Relaxed point defects in Y4Ga2O9 (P21/c)

Each is one defect in a periodic cell, named by the atoms that it adds and removes. Nearby atoms may have rearranged, and its site needn't be the most stable one. Unless it was free, the lattice is the bulk crystal's, which may come from another functional.

One O vacancy (Ga16O71Y32), relaxed in r2SCAN:
119
Lattice="-3.8695 0 -10.7663 -0.3595 -10.5874 -21.5294 0.3595 -10.5874 21.5294" pbc="T T T"
O -3.199 -10.694 -28.603
Y -3.212 -11.795 -24.545
O -3.15 -13.277 -22.73
O -3.166 -10.488 -22.688
O -2.88 -7.746 -22.005
Y -3.089 -11.914 -20.867
O -1.294 -10.489 -20.38
Ga -3.274 -7.072 -20.361
O -2.876 -13.305 -19.082
O -2.755 -7.988 -18.856
Y -1.218 -9.468 -18.322
O -3.1 -10.637 -17.845
Ga -3.206 -12.406 -17.497
Y -3.01 -6.552 -17.055
O -1.455 -8.083 -16.45
O -2.693 -13.066 -15.883
Y -1.223 -14.634 -15.219
O -3.074 -15.967 -15.018
O -3.068 -5.402 -15.002
Ga -0.985 -8.744 -14.815
O -1.088 -10.51 -14.477
Y -2.972 -11.647 -14.007
O -1.466 -13.144 -13.434
O -1.361 -7.863 -13.232
Y -3.007 -16.951 -12.896
Y -3.04 -6.376 -12.905
O -1.069 -15.783 -12.499
O -1.084 -5.22 -12.46
Ga -0.965 -14.061 -11.927
O -2.951 -10.644 -11.898
Y -1.142 -9.258 -11.435
O -3.04 -18.453 -10.997
O -3.292 -7.761 -11.034
O -1.319 -13.394 -10.269
Y -2.975 -11.843 -9.845
Y -2.967 -1.244 -9.839
O -1.034 -10.656 -9.611
O -1.077 -7.886 -9.56
Ga -2.307 -17.696 -9.448
Ga -2.754 -7.104 -9.432
O -2.85 -15.965 -9.1
O -2.824 -5.333 -9.132
Y -1.11 -14.66 -8.394
Y -1.102 -4.061 -8.398
O -3.214 -13.309 -8.062
O -3.213 -2.723 -8.06
O -2.916 -18.636 -7.905
O -3.133 -7.989 -7.86
Y -0.999 -9.369 -7.75
O -2.846 -10.652 -7.142
O -1.03 -13.151 -6.594
Ga -2.718 -12.374 -6.56
O -1.035 -2.593 -6.587
O -1.098 -15.936 -6.537
O -1.076 -5.368 -6.548
Ga -2.734 -1.834 -6.528
Y -2.874 -17.228 -6.063
Y -2.894 -6.62 -6.049
O -0.77 -8.117 -5.869
O -0.774 -18.671 -5.83
O -3.099 -13.056 -4.912
O -3.069 -2.504 -4.871
Y -0.97 -14.546 -4.732
Y -0.99 -3.968 -4.719
Ga -1.135 -19.365 -4.183
O -2.783 -15.805 -4.214
Ga -1.17 -8.797 -4.22
O -2.846 -8.007 -4.215
O -2.792 -5.236 -4.212
O -2.814 -18.57 -4.149
O -1.059 -10.544 -3.748
Y -2.847 -11.828 -3.032
O -0.767 -13.163 -2.926
O -0.772 -2.588 -2.92
O -0.716 -7.888 -2.676
O -0.636 -18.482 -2.65
Y -2.766 -17.09 -2.356
Y -2.789 -6.533 -2.353
O -1.018 -15.826 -1.636
O -1.047 -5.241 -1.634
Ga -1.102 -14.051 -1.341
Ga -1.112 -3.464 -1.332
O -2.79 -13.306 -1.212
O -2.805 -10.549 -1.185
Y -0.869 -19.873 -0.83
Y -0.947 -9.286 -0.837
O -2.742 -7.814 -0.437
O -0.592 -13.38 0.268
O -0.58 -2.797 0.272
Y -2.744 -11.923 0.647
O -0.97 -10.502 1.141
Ga -3.35 -7.102 1.195
O -2.816 -15.935 1.712
O -2.778 -5.449 1.892
Y -0.827 -14.836 2.124
Y -0.856 -4.236 2.135
O -2.515 -13.302 2.447
O -2.632 -8.121 2.61
Y -0.945 -9.483 3.188
O -2.749 -10.68 3.799
Ga -2.842 -12.46 4.049
O -0.804 -15.799 4.246
O -0.789 -5.199 4.248
Y -2.674 -6.527 4.364
O -1.183 -8.091 5.041
O -2.353 -13.112 5.667
Y -0.849 -14.638 6.295
Ga -0.671 -8.736 6.656
O -0.747 -10.471 7.165
Y -2.625 -11.682 7.508
O -1.098 -13.169 8.088
O -0.997 -7.823 8.225
Ga -0.608 -14.075 9.61
O -2.598 -10.719 9.61
Y -0.801 -9.333 9.918
O -0.938 -13.342 11.26
O -0.685 -10.517 11.898
Y -0.641 -9.445 13.903
O -0.692 -10.535 17.794

F in place of one O atom (FGa16O71Y32, charge -1), relaxed in r2SCAN:
120
Lattice="-3.8695 0 -10.7663 7.3795 -10.5874 0.0032 -7.3795 -10.5874 -0.0032" pbc="T T T"
O -4.466 -13.398 -10.502
O -4.403 -2.825 -10.512
O -8.672 -13.36 -10.272
O -1.319 -13.409 -10.273
Y -6.613 -11.925 -10.122
Y 0.746 -11.9 -10.108
Y -2.974 -11.852 -9.861
Y -2.965 -1.249 -9.86
O -8.413 -10.599 -9.611
O -1.052 -10.649 -9.612
O -4.829 -10.519 -9.64
O 2.56 -10.491 -9.639
F -8.472 -7.831 -9.556
Ga 0.445 -7.067 -9.594
Ga -5.831 -7.046 -9.568
O -1.235 -7.828 -9.527
Ga -2.85 -17.682 -9.441
Ga -3.216 -7.116 -9.449
O -2.847 -15.919 -9.161
O -2.742 -5.348 -9.06
O -6.672 -15.93 -9.05
O -6.673 -5.472 -8.771
Y -4.723 -14.789 -8.624
Y -4.679 -4.262 -8.645
Y -1.063 -14.695 -8.412
Y -1.104 -4.077 -8.401
O -6.371 -13.276 -8.31
O 1.004 -13.311 -8.347
O -3.227 -13.298 -8.068
O -6.429 -8.142 -8.108
O 1.074 -7.997 -8.118
O -3.233 -2.688 -8.063
O -3.075 -18.598 -7.878
Y -1.07 -9.308 -7.779
O -3.098 -8.057 -7.767
Y -8.351 -9.36 -7.726
Y -4.797 -9.515 -7.514
Y 2.578 -9.504 -7.544
O -2.834 -10.666 -7.088
O 0.722 -10.645 -7.072
O 4.541 -10.636 -7.077
O -6.666 -10.651 -6.966
Ga 0.664 -12.423 -6.753
Ga -6.731 -12.431 -6.707
O -1.023 -13.191 -6.612
Ga -2.707 -12.398 -6.554
O -1.043 -2.587 -6.589
O -1.141 -15.94 -6.54
O -4.668 -15.793 -6.527
Y -6.558 -6.524 -6.46
O -1.049 -5.351 -6.526
O -4.643 -5.197 -6.515
Ga -2.728 -1.787 -6.54
Y 0.857 -6.55 -6.313
Y -2.876 -6.604 -6.081
Y -2.89 -17.234 -6.027
O -0.821 -18.652 -5.881
O -0.758 -8.108 -5.876
O -5.114 -8.085 -5.681
O 2.381 -8.087 -5.691
O -6.219 -13.108 -5.097
O 1.175 -13.082 -5.128
O -3.065 -13.092 -4.895
O -3.069 -2.495 -4.885
Y -0.984 -14.555 -4.742
Y -0.984 -3.957 -4.723
Y -4.724 -14.641 -4.456
Y 2.661 -14.641 -4.475
O 0.789 -15.962 -4.273
O 0.815 -5.394 -4.251
Ga -1.138 -19.378 -4.234
O -2.823 -18.596 -4.172
O -2.794 -15.825 -4.208
Ga -1.179 -8.792 -4.241
O -2.861 -8.001 -4.23
O -2.779 -5.226 -4.208
Ga -4.548 -8.756 -4.092
Ga 2.874 -8.774 -4.072
O 2.777 -10.552 -3.79
O -4.602 -10.537 -3.767
O -8.425 -10.532 -3.709
O -1.055 -10.51 -3.638
Y 0.909 -11.671 -3.253
Y -6.477 -11.659 -3.241
Y -2.871 -11.824 -3.032
Y 4.514 -11.81 -3.015
O -0.759 -13.175 -2.941
O -0.765 -2.577 -2.925
O -0.662 -18.478 -2.694
O -4.967 -13.159 -2.676
O 2.423 -13.154 -2.683
O -0.714 -7.853 -2.723
O -4.86 -7.88 -2.485
O 2.531 -7.866 -2.505
Y -2.772 -17.124 -2.365
Y -2.769 -6.545 -2.359
Y 0.852 -16.96 -2.205
Y 0.851 -6.395 -2.158
O 2.783 -15.801 -1.764
O -1.016 -15.844 -1.653
O 2.797 -5.218 -1.737
O -1.03 -5.259 -1.633
Ga -1.101 -14.064 -1.353
Ga -1.098 -3.474 -1.344
Ga -4.476 -14.083 -1.157
Ga 2.905 -14.083 -1.169
O -2.786 -13.303 -1.224
O 4.595 -13.298 -1.189
O -6.439 -10.665 -1.152
O 0.93 -10.713 -1.158
O -2.851 -10.534 -1.185
O 4.556 -10.512 -1.175
Y -0.903 -9.344 -0.952
Y -0.917 -19.912 -0.901
Y -4.591 -9.209 -0.665
Y 2.679 -9.175 -0.616
O -2.627 -7.813 -0.463
O 4.78 -7.771 -0.469
O 0.726 -7.894 -0.427
O 0.662 -18.391 -0.29

F in place of one O atom (FGa16O71Y32, atomic moments summing to 0.6 μB), loosely relaxed in r2SCAN:
120
Lattice="-3.8695 0 -10.7663 7.3795 -10.5874 0.0032 -7.3795 -10.5874 -0.0032" pbc="T T T"
O -4.429 -13.368 -10.529
O -4.445 -2.804 -10.5
O -8.692 -13.398 -10.252
O -1.314 -13.387 -10.252
Y -6.614 -11.9 -10.104
Y 0.771 -11.925 -10.1
Y -2.951 -11.822 -9.823
Y -2.967 -1.249 -9.85
O -8.407 -10.66 -9.61
O -1.038 -10.653 -9.585
O -4.814 -10.499 -9.628
O 2.557 -10.505 -9.63
O -8.459 -7.884 -9.583
Ga -6.775 -7.1 -9.615
Ga 0.619 -7.098 -9.608
O -1.064 -7.887 -9.539
Ga -2.771 -17.726 -9.44
Ga -2.752 -7.125 -9.434
O -2.836 -5.344 -9.158
O -6.666 -15.925 -9.148
O -2.859 -15.945 -9.131
O -6.661 -5.403 -8.946
Y -4.723 -14.775 -8.819
Y -4.703 -4.204 -8.634
Y -1.118 -14.662 -8.392
Y -1.101 -4.084 -8.393
O -6.366 -13.322 -8.324
O 0.991 -13.312 -8.305
O -6.286 -8.056 -8.119
O 1.116 -7.967 -8.055
O -3.191 -2.727 -8.055
O -3.247 -13.356 -8.046
O -3.092 -8.028 -7.859
O -3.093 -18.606 -7.846
Y -8.362 -9.374 -7.772
Y -1.029 -9.378 -7.752
Y 2.617 -9.512 -7.551
Y -4.773 -9.515 -7.522
O -2.832 -10.706 -7.152
O 4.565 -10.668 -7.127
O -6.639 -10.674 -7.032
O 0.733 -10.629 -7.046
Ga -6.687 -12.457 -6.717
Ga 0.644 -12.408 -6.727
O -1.089 -15.946 -6.55
F -4.717 -15.8 -6.591
O -1.046 -13.173 -6.592
O -1.062 -5.402 -6.552
O -1.01 -2.606 -6.58
Ga -2.752 -12.423 -6.531
O -4.658 -5.177 -6.539
Ga -2.696 -1.802 -6.542
Y -6.509 -6.521 -6.381
Y 0.782 -6.654 -6.212
Y -2.746 -17.383 -5.977
Y -2.941 -6.672 -6.017
O -0.812 -18.638 -5.942
O -0.823 -8.141 -5.847
O -4.953 -8.007 -5.757
O 2.44 -8.058 -5.64
O -6.171 -13.121 -5.101
O 1.173 -13.061 -5.116
O -3.086 -13.119 -4.869
O -3.049 -2.481 -4.88
Y -0.992 -14.559 -4.738
Y -0.985 -3.97 -4.722
Y 2.655 -14.611 -4.49
O -2.817 -15.869 -4.266
O 0.808 -15.949 -4.252
Y -4.724 -14.615 -4.257
O 0.835 -5.414 -4.276
Ga -0.807 -19.383 -4.188
O -2.679 -18.713 -4.165
Ga -1.259 -8.821 -4.195
O -2.932 -8.041 -4.158
O -2.796 -5.233 -4.224
Ga -4.749 -8.741 -4.066
Ga 2.978 -8.787 -4.042
O 2.781 -10.554 -3.736
O -4.533 -10.534 -3.748
O -1.045 -10.538 -3.646
O -8.468 -10.465 -3.365
Y -6.469 -11.585 -3.267
Y 0.914 -11.672 -3.232
O -0.77 -13.17 -2.956
Y -2.859 -11.787 -3.014
Y 4.521 -11.811 -2.986
O -0.736 -2.584 -2.951
O 2.392 -13.2 -2.666
O -0.675 -7.877 -2.723
O -0.705 -18.344 -2.635
O -4.976 -13.094 -2.636
O 2.57 -7.866 -2.478
Y -2.714 -17.165 -2.392
O -4.862 -7.838 -2.424
Y -2.786 -6.543 -2.374
Y 0.848 -6.404 -2.157
Y 0.857 -16.933 -2.111
O 2.781 -5.14 -1.89
O -1.005 -5.243 -1.683
O -1.04 -15.813 -1.612
O 2.827 -15.833 -1.635
Ga -1.113 -14.033 -1.372
Ga -1.082 -3.464 -1.359
O -2.79 -13.277 -1.194
O 4.603 -13.301 -1.201
O -2.823 -10.511 -1.152
Ga -4.477 -14.062 -1.142
Ga 2.917 -14.088 -1.142
O -6.401 -10.681 -1.13
O 0.952 -10.681 -1.124
O 4.496 -10.542 -1.122
Y -0.916 -19.953 -1.004
Y -0.896 -9.336 -0.914
Y -4.652 -9.25 -0.681
Y 2.743 -9.245 -0.652
O -2.516 -7.769 -0.495
O 4.809 -7.813 -0.493
O 0.565 -18.4 -0.271
O 0.63 -7.795 -0.297

F in place of one O atom (FGa32O143Y64, charge +1), relaxed in r2SCAN:
240
Lattice="3.51 -10.5874 -10.7631 -3.51 -10.5874 10.7631 -11.249 0 -10.7695" pbc="T T T"
Y -8.646 -9.514 -18.294
O -6.681 -10.647 -17.841
Ga -6.59 -12.388 -17.301
O -8.869 -8.092 -16.446
O -6.938 -13.082 -15.65
Y -8.592 -14.621 -15.251
Ga -5.024 -8.802 -14.977
O -6.7 -7.998 -14.934
Ga -8.387 -8.762 -14.815
O -8.469 -10.541 -14.511
O -1.097 -10.543 -14.504
O -4.92 -10.539 -14.444
Y -2.967 -11.678 -13.996
Y -6.733 -11.82 -13.777
O -4.636 -13.185 -13.687
O -4.518 -7.882 -13.468
O -8.842 -13.184 -13.446
O -8.731 -7.872 -13.23
Y -6.633 -6.519 -13.126
Y -10.395 -16.951 -12.946
Y -10.402 -6.375 -12.911
O -8.446 -15.832 -12.466
O -8.446 -5.229 -12.469
Ga -4.981 -14.066 -12.095
O -6.664 -13.295 -11.967
Ga -8.344 -14.096 -11.924
O -10.297 -10.678 -11.913
O -2.918 -10.675 -11.905
O -6.706 -10.516 -11.934
O 0.672 -10.516 -11.934
Ga -8.341 -3.495 -11.92
Y -4.771 -9.331 -11.671
Y -8.514 -9.247 -11.427
Y -1.14 -9.25 -11.422
O -6.42 -7.781 -11.265
O -10.572 -18.438 -11.05
O -10.662 -7.788 -11.048
O -3.27 -7.792 -11.039
O -4.458 -13.384 -10.488
O -8.705 -13.399 -10.272
O -1.315 -13.385 -10.268
O -8.681 -2.762 -10.269
Y -6.605 -11.919 -10.113
Y 0.769 -11.926 -10.112
Y -10.349 -11.838 -9.868
Y -2.968 -11.837 -9.857
Y -10.351 -1.247 -9.859
F -8.459 -18.351 -9.579
Ga -6.606 -17.647 -9.636
O -8.415 -10.658 -9.605
O -1.032 -10.653 -9.6
O -4.82 -10.496 -9.624
O 2.569 -10.487 -9.632
O -8.458 -7.878 -9.566
O -1.066 -7.875 -9.558
Ga -6.778 -7.078 -9.615
Ga -10.31 -17.686 -9.443
Ga -10.144 -7.112 -9.438
Ga -2.758 -7.115 -9.427
O -10.244 -15.928 -9.16
O -6.651 -15.941 -9.084
O -2.848 -15.916 -9.127
O -10.219 -5.331 -9.141
O -6.676 -5.342 -9.069
O -2.845 -5.336 -9.132
Y -4.704 -14.772 -8.612
Y -4.718 -4.212 -8.628
Y -8.49 -14.639 -8.402
Y -1.103 -14.647 -8.401
Y -8.484 -4.065 -8.408
O -6.408 -13.312 -8.316
O 0.993 -13.297 -8.316
O -6.388 -2.704 -8.318
O -6.362 -18.621 -8.118
O -10.58 -13.301 -8.067
O -3.214 -13.278 -8.053
O -6.276 -7.993 -8.096
O 1.15 -7.98 -8.106
O -10.602 -2.692 -8.068
O -10.413 -18.616 -7.882
Y -8.387 -9.355 -7.758
Y -1.009 -9.357 -7.752
O -10.486 -8 -7.85
O -3.097 -8.003 -7.84
Y -8.382 -19.996 -7.692
Y -12.159 -9.499 -7.551
Y -4.775 -9.499 -7.527
O -10.207 -10.642 -7.097
O -2.814 -10.633 -7.089
O -6.649 -10.637 -7.038
O 0.742 -10.632 -7.042
Ga -6.727 -12.413 -6.727
Ga 0.658 -12.41 -6.727
Ga -6.721 -1.843 -6.719
O -8.463 -15.962 -6.57
O -1.085 -15.948 -6.553
O -8.415 -13.176 -6.593
O -1.031 -13.166 -6.594
O -8.463 -5.362 -6.559
O -1.078 -5.367 -6.554
O -8.415 -2.587 -6.601
O -12.041 -15.798 -6.539
O -4.681 -15.799 -6.525
Ga -10.095 -12.374 -6.547
Ga -2.711 -12.363 -6.533
O -12.053 -5.2 -6.537
O -4.678 -5.202 -6.525
Y -6.53 -17.133 -6.272
Y -6.526 -6.549 -6.298
Y 0.861 -6.548 -6.294
Y -10.268 -6.628 -6.054
Y -10.269 -17.221 -6.028
Y -2.886 -17.216 -6.04
Y -2.891 -6.631 -6.04
O -8.177 -18.693 -5.873
O -8.174 -8.099 -5.885
O -0.781 -8.103 -5.881
O -5.048 -18.695 -5.671
O -12.423 -8.095 -5.682
O -5.036 -8.092 -5.66
O -6.213 -13.086 -5.115
O 1.171 -13.077 -5.113
O -6.22 -2.504 -5.103
O -10.455 -13.076 -4.897
O -3.071 -13.079 -4.889
O -3.082 -2.49 -4.89
Y -8.355 -14.543 -4.737
Y -0.982 -14.535 -4.736
Y -8.359 -3.956 -4.734
Y -0.987 -3.962 -4.733
Y -12.103 -14.631 -4.478
Y -4.721 -14.625 -4.47
Y -4.726 -4.045 -4.468
O -6.577 -15.981 -4.251
O -2.839 -18.586 -4.18
O 0.806 -15.972 -4.247
O -10.162 -15.814 -4.229
O -2.783 -15.809 -4.217
Ga -8.535 -8.795 -4.234
Ga -1.153 -8.8 -4.229
O -10.218 -8.001 -4.196
O -2.836 -8.002 -4.178
O -6.585 -5.388 -4.238
O 0.809 -5.385 -4.249
O -10.169 -5.225 -4.22
O -2.789 -5.225 -4.218
Ga -11.904 -8.759 -4.076
Ga -4.525 -19.353 -4.049
Ga -4.524 -8.762 -4.046
O -11.983 -10.519 -3.673
O -8.425 -10.521 -3.656
O -4.599 -10.541 -3.739
O -1.048 -10.532 -3.672
Y -6.468 -11.674 -3.25
Y 0.907 -11.672 -3.239
Y -10.235 -11.832 -3.028
Y -2.859 -11.819 -3.018
Y -2.872 -1.237 -3.02
O -8.148 -13.173 -2.938
O -0.761 -13.179 -2.928
O -0.771 -2.586 -2.936
O -0.647 -18.469 -2.707
O -12.349 -13.178 -2.685
O -4.975 -13.181 -2.677
O -8.06 -7.873 -2.705
O -0.653 -7.879 -2.712
O -4.97 -2.591 -2.675
O -4.854 -18.462 -2.459
O -12.242 -7.863 -2.488
O -4.876 -7.878 -2.456
Y -2.762 -17.108 -2.368
Y -10.151 -6.52 -2.391
Y -2.764 -6.523 -2.369
Y -6.528 -16.966 -2.135
Y -6.542 -6.375 -2.143
O -4.572 -15.827 -1.71
O -4.583 -5.24 -1.709
O -8.401 -15.832 -1.645
O -1.012 -15.846 -1.621
O -8.428 -5.265 -1.611
O -1.027 -5.247 -1.641
Ga -8.48 -14.054 -1.342
Ga -1.101 -14.062 -1.337
Ga -1.102 -3.468 -1.342
Ga -4.471 -14.094 -1.157
O -10.167 -13.292 -1.211
O -2.789 -13.3 -1.211
O -13.814 -10.696 -1.166
O -10.215 -10.531 -1.183
O -2.84 -10.519 -1.171
Ga -4.472 -3.507 -1.155
O -2.789 -2.709 -1.206
O -6.435 -10.677 -1.146
Y -0.916 -19.938 -0.939
Y -8.271 -9.354 -0.942
Y -0.901 -9.332 -0.921
Y -12.042 -9.318 -0.773
Y -4.64 -9.254 -0.663
O -2.518 -18.365 -0.495
O -10.005 -7.825 -0.496
O -2.56 -7.789 -0.503
O -6.847 -7.776 -0.265
O -7.977 -13.371 0.27
O -0.592 -13.384 0.276
O -0.579 -2.786 0.266
O -4.831 -13.387 0.492
Y -10.114 -11.921 0.65
Y -2.737 -11.923 0.645
Y -6.476 -11.842 0.91
Ga -2.903 -17.658 1.148
O -11.932 -10.557 1.139
O -8.339 -10.49 1.132
O -0.953 -10.498 1.133
Ga -2.918 -7.08 1.144
O -4.543 -10.654 1.163
O -4.605 -7.875 1.192
Ga -6.284 -7.107 1.332
O -2.803 -15.925 1.699
O -2.805 -5.351 1.708
Y -0.867 -14.77 2.146
Y -0.848 -4.209 2.132
Y -4.623 -14.648 2.364
O -2.526 -13.287 2.454
O -6.73 -13.291 2.702
O -2.423 -8.001 2.662
O -6.646 -7.994 2.916
Y -4.519 -9.354 3.007
Y -8.281 -9.512 3.233
O -10.161 -10.647 3.741
O -6.343 -10.643 3.662
O -2.784 -10.623 3.744
Ga -2.867 -12.401 4.042
O -4.55 -13.168 4.175
Ga -6.234 -12.376 4.223
Y -2.659 -6.545 4.45
O -4.314 -8.093 4.878
O -2.335 -13.08 5.647
Ga -4.666 -8.794 6.532
O -4.563 -10.522 7.105
Y -2.613 -11.688 7.502

F in place of one O atom (FGa16O71Y32, charge +1), relaxed in HSE06:
120
Lattice="-3.8695 0 -10.7663 7.3795 -10.5874 0.0032 -7.3795 -10.5874 -0.0032" pbc="T T T"
O -4.472 -13.387 -10.495
O -4.452 -2.803 -10.498
O -8.685 -13.368 -10.272
O -1.325 -13.412 -10.276
Y -6.609 -11.91 -10.12
Y 0.769 -11.921 -10.108
Y -2.969 -11.858 -9.877
Y -2.972 -1.255 -9.87
O -1.042 -10.664 -9.608
O -8.429 -10.56 -9.631
O -4.819 -10.497 -9.64
O 2.571 -10.496 -9.627
O -1.078 -7.889 -9.557
F -8.461 -7.766 -9.576
Ga -6.614 -7.053 -9.634
Ga 0.592 -7.077 -9.6
Ga -2.927 -17.681 -9.424
Ga -2.753 -7.11 -9.428
O -6.675 -15.931 -9.071
O -2.875 -15.932 -9.125
O -6.644 -5.352 -9.086
O -2.841 -5.341 -9.092
Y -4.737 -14.769 -8.612
Y -4.703 -4.182 -8.61
Y -1.11 -14.649 -8.401
Y -1.098 -4.069 -8.4
O -6.391 -13.28 -8.314
O 0.98 -13.305 -8.313
O -3.205 -13.296 -8.068
O -6.364 -8.026 -8.121
O 1.138 -7.981 -8.095
O -3.215 -2.681 -8.06
O -3.041 -18.611 -7.871
O -3.126 -7.997 -7.851
Y -1.016 -9.373 -7.754
Y -8.386 -9.413 -7.688
Y -4.775 -9.504 -7.556
Y 2.6 -9.509 -7.526
O -2.837 -10.647 -7.096
O 0.736 -10.645 -7.067
O 4.567 -10.645 -7.059
O -6.649 -10.648 -7.038
Ga -6.734 -12.421 -6.721
Ga 0.643 -12.413 -6.73
O -1.079 -15.961 -6.554
O -1.038 -13.178 -6.595
Ga -2.715 -12.377 -6.553
O -1.034 -2.597 -6.588
O -4.673 -15.803 -6.522
O -1.066 -5.372 -6.546
O -4.688 -5.215 -6.524
Ga -2.709 -1.793 -6.534
Y -6.535 -6.559 -6.267
Y 0.863 -6.566 -6.274
Y -2.883 -6.617 -6.058
Y -2.887 -17.216 -6.016
O -0.801 -18.704 -5.855
O -0.778 -8.125 -5.882
O -5.056 -8.13 -5.68
O 2.382 -8.105 -5.66
O -6.207 -13.07 -5.114
O 1.165 -13.065 -5.119
O -3.08 -13.058 -4.9
O -3.075 -2.478 -4.888
Y -0.985 -14.539 -4.735
Y -0.982 -3.967 -4.728
Y -4.724 -14.615 -4.483
Y 2.655 -14.607 -4.488
O 0.806 -15.969 -4.255
Ga -1.159 -19.381 -4.194
O -2.789 -15.804 -4.223
Ga -1.161 -8.795 -4.226
O -2.839 -7.993 -4.21
O 0.812 -5.382 -4.244
O -2.796 -5.22 -4.236
O -2.83 -18.57 -4.145
Ga -4.516 -8.76 -4.067
Ga 2.871 -8.758 -4.03
O -8.428 -10.525 -3.661
O -1.042 -10.519 -3.661
O 2.778 -10.528 -3.709
O -4.607 -10.507 -3.628
Y -6.481 -11.696 -3.242
Y 0.91 -11.679 -3.238
Y -2.85 -11.826 -3.022
Y 4.517 -11.812 -3.011
O -0.764 -13.178 -2.932
O -0.766 -2.598 -2.929
O -0.641 -18.472 -2.685
O -4.968 -13.184 -2.681
O 2.41 -13.179 -2.681
O -0.68 -7.873 -2.705
O -4.859 -7.855 -2.489
O 2.505 -7.877 -2.446
Y -2.772 -6.511 -2.393
Y -2.767 -17.089 -2.349
Y 0.857 -16.954 -2.169
Y 0.839 -6.378 -2.145
O 2.805 -15.817 -1.712
O -1.04 -5.246 -1.651
O 2.796 -5.231 -1.685
O -1.011 -15.829 -1.65
Ga -1.11 -14.056 -1.341
Ga -1.116 -3.472 -1.338
Ga -4.467 -14.085 -1.158
Ga 2.916 -14.089 -1.165
O -2.79 -13.287 -1.211
O 4.589 -13.28 -1.202
O -6.444 -10.692 -1.151
O -2.823 -10.528 -1.173
O 4.548 -10.509 -1.152
O 0.945 -10.669 -1.138
Y -0.913 -19.921 -0.906
Y -0.891 -9.337 -0.924
Y -4.66 -9.331 -0.787
Y 2.739 -9.262 -0.657
O -2.615 -7.802 -0.489
O 4.852 -7.763 -0.48
O 0.67 -18.416 -0.263
O 0.55 -7.763 -0.258

F in place of one O atom (FGa16O71Y32, atomic moments summing to 0.6 μB), relaxed in HSE06:
120
Lattice="-3.8695 0 -10.7663 7.3795 -10.5874 0.0032 -7.3795 -10.5874 -0.0032" pbc="T T T"
O -4.468 -13.405 -10.507
O -4.437 -2.821 -10.51
O -8.682 -13.377 -10.279
O -1.323 -13.426 -10.282
Y -6.615 -11.917 -10.126
Y 0.759 -11.909 -10.114
Y -2.975 -11.866 -9.887
Y -2.969 -1.261 -9.88
O -1.053 -10.659 -9.619
O -8.424 -10.593 -9.624
O -4.821 -10.516 -9.648
O 2.569 -10.497 -9.638
F -8.451 -7.815 -9.562
Ga 0.537 -7.08 -9.593
Ga -6.129 -7.044 -9.601
O -1.139 -7.865 -9.539
Ga -2.848 -17.68 -9.432
Ga -2.901 -7.127 -9.439
O -6.67 -15.938 -9.062
O -2.863 -15.927 -9.132
O -2.798 -5.346 -9.087
O -6.681 -5.433 -8.828
Y -4.729 -14.78 -8.618
Y -4.698 -4.222 -8.625
Y -1.095 -14.679 -8.397
Y -1.098 -4.083 -8.406
O -6.384 -13.285 -8.32
O 0.989 -13.305 -8.337
O -3.218 -13.291 -8.072
O -6.409 -8.12 -8.1
O 1.102 -7.996 -8.098
O -3.229 -2.687 -8.068
O -3.057 -18.603 -7.876
Y -1.033 -9.357 -7.762
O -3.121 -8.028 -7.822
Y -8.363 -9.384 -7.717
Y -4.79 -9.519 -7.53
Y 2.599 -9.506 -7.54
O -2.829 -10.653 -7.08
O 0.737 -10.651 -7.084
O 4.554 -10.644 -7.067
O -6.656 -10.663 -7.016
Ga -6.741 -12.433 -6.724
Ga 0.652 -12.421 -6.748
O -1.029 -13.186 -6.602
Ga -2.707 -12.386 -6.557
O -1.045 -2.605 -6.604
O -1.126 -15.948 -6.531
O -4.681 -15.801 -6.526
O -1.062 -5.374 -6.54
O -4.66 -5.204 -6.52
Ga -2.719 -1.794 -6.546
Y -6.553 -6.534 -6.389
Y 0.858 -6.567 -6.283
Y -2.893 -6.612 -6.063
Y -2.893 -17.227 -6.019
O -0.814 -18.679 -5.869
O -0.768 -8.131 -5.875
O -5.081 -8.097 -5.685
O 2.383 -8.103 -5.673
O -6.227 -13.092 -5.114
O 1.175 -13.066 -5.131
O -3.077 -13.069 -4.903
O -3.068 -2.483 -4.891
Y -0.991 -14.554 -4.737
Y -0.986 -3.963 -4.735
Y -4.729 -14.621 -4.485
Y 2.655 -14.621 -4.488
O 0.798 -15.962 -4.278
Ga -1.151 -19.378 -4.216
O -2.828 -18.581 -4.154
O -2.805 -15.812 -4.217
Ga -1.176 -8.789 -4.227
O -2.854 -7.995 -4.221
O 0.813 -5.389 -4.247
O -2.79 -5.224 -4.23
Ga -4.537 -8.756 -4.085
Ga 2.874 -8.767 -4.048
O -8.424 -10.525 -3.689
O -4.611 -10.524 -3.729
O 2.774 -10.535 -3.738
O -1.05 -10.499 -3.619
Y 0.909 -11.679 -3.25
Y -6.479 -11.677 -3.243
Y -2.871 -11.817 -3.03
Y 4.515 -11.805 -3.017
O -0.763 -13.174 -2.94
O -0.764 -2.592 -2.931
O -0.654 -18.477 -2.689
O -4.968 -13.172 -2.685
O 2.417 -13.16 -2.688
O -0.701 -7.857 -2.711
O -4.864 -7.873 -2.491
O 2.51 -7.875 -2.475
Y -2.773 -17.102 -2.36
Y -2.776 -6.526 -2.382
Y 0.853 -16.96 -2.205
Y 0.841 -6.386 -2.157
O 2.788 -15.8 -1.767
O -1.012 -15.832 -1.677
O 2.79 -5.226 -1.708
O -1.04 -5.252 -1.646
Ga -1.11 -14.061 -1.356
Ga -1.112 -3.474 -1.347
Ga -4.469 -14.084 -1.166
Ga 2.911 -14.085 -1.179
O -2.789 -13.293 -1.223
O 4.59 -13.285 -1.202
O -6.438 -10.671 -1.153
O 0.936 -10.691 -1.151
O -2.847 -10.53 -1.177
O 4.549 -10.503 -1.163
Y -0.906 -9.35 -0.953
Y -0.908 -19.911 -0.898
Y -4.624 -9.243 -0.698
Y 2.704 -9.223 -0.642
O -2.639 -7.815 -0.492
O 4.819 -7.763 -0.475
O 0.675 -18.395 -0.275
O 0.647 -7.843 -0.337
